Relaxed crystal structures

LaPd3S4 (Pm-3n), relaxed in r2SCAN+rVV10:
{"group": "Pm-3n", "cell": {"a": 6.739}, "sites": [["La", "2a", 0, 0, 0], ["Pd", "6c", 0.25, 0, 0.5], ["S", "8e", 0.25, 0.25, 0.25]]}

SrPd3S4 (Pm-3n), relaxed in r2SCAN+rVV10:
{"group": "Pm-3n", "cell": {"a": 6.716}, "sites": [["Sr", "2a", 0, 0, 0], ["Pd", "6c", 0.25, 0, 0.5], ["S", "8e", 0.25, 0.25, 0.25]]}

Pd3ThSe4 (Pm-3n), relaxed in r2SCAN+rVV10:
{"group": "Pm-3n", "cell": {"a": 7.01}, "sites": [["Th", "2a", 0, 0, 0], ["Pd", "6c", 0.25, 0, 0.5], ["Se", "8e", 0.25, 0.25, 0.25]]}

Pd3ThTe4 (Pm-3n), relaxed in r2SCAN+rVV10:
{"group": "Pm-3n", "cell": {"a": 7.479}, "sites": [["Th", "2a", 0, 0, 0], ["Pd", "6c", 0.25, 0, 0.5], ["Te", "8e", 0.25, 0.25, 0.25]]}

YPd3Se4 (Pm-3n), relaxed in r2SCAN+rVV10:
{"group": "Pm-3n", "cell": {"a": 6.962}, "sites": [["Y", "2a", 0, 0, 0], ["Pd", "6c", 0.25, 0, 0.5], ["Se", "8e", 0.25, 0.25, 0.25]]}

Pd3PaSe4 (P42/mmc), relaxed in r2SCAN+rVV10:
{"group": "P4_2/mmc", "cell": {"a": 6.97, "c": 6.932}, "sites": [["Pd", "2e", 0, 0, 0.25], ["Pd", "4k", 0.2176, 0.5, 0.5], ["Pa", "2c", 0, 0.5, 0], ["Se", "8n", 0.2484, 0.2484, 0.25]]}

Pd3ThSe4 (P42/mmc), relaxed in r2SCAN+rVV10:
{"group": "P4_2/mmc", "cell": {"a": 7.026, "c": 6.962}, "sites": [["Pd", "2e", 0, 0, 0.25], ["Pd", "4k", 0.2187, 0.5, 0.5], ["Th", "2c", 0, 0.5, 0], ["Se", "8n", 0.2478, 0.2478, 0.25]]}

Pd3US4 (Pm-3n), relaxed in r2SCAN+rVV10:
{"group": "Pm-3n", "cell": {"a": 6.656}, "sites": [["U", "2a", 0, 0, 0], ["Pd", "6c", 0.25, 0, 0.5], ["S", "8e", 0.25, 0.25, 0.25]]}
